Relaxed structures from a DFT study of a free-standing 0.62 nm diameter [001] nanowire of PtSi (Pnma); 12 atoms per repeat

They can include metastable forms, forms that only their symmetry keeps from distorting, and reference structures, such as a clean host or a free molecule. Many lattices were held, and may come from another functional.

A wire (6 Pt and 6 Si atoms), relaxed in PBEsol:
12
Lattice="5.953 0 0 0 17 0 0 -8.5 14.7224" pbc="T F F"
Si 4.957 4.245 4.675
Pt 1.225 3.929 5.482
Pt 3.648 2.555 5.671
Pt 3.663 5.456 6.239
Si 5.861 2.263 6.438
Si 0.04 5.787 6.552
Si 3.684 3.64 7.772
Pt 1.592 4.663 8.05
Pt 5.585 2.765 8.673
Pt 4.959 5.562 8.813
Si 2.846 5.648 9.755
Si 0.635 4.487 10.214

A wire (6 Pt and 6 Si atoms), relaxed in r2SCAN:
12
Lattice="5.953 0 0 0 17 0 0 -8.5 14.7224" pbc="T F F"
Si 4.942 4.237 4.666
Pt 1.195 3.918 5.48
Pt 3.653 2.534 5.671
Pt 3.694 5.482 6.224
Si 5.854 2.235 6.439
Si 0.063 5.811 6.546
Si 3.693 3.662 7.755
Pt 1.597 4.67 8.055
Pt 5.568 2.75 8.668
Pt 4.955 5.571 8.834
Si 2.836 5.644 9.779
Si 0.644 4.487 10.218
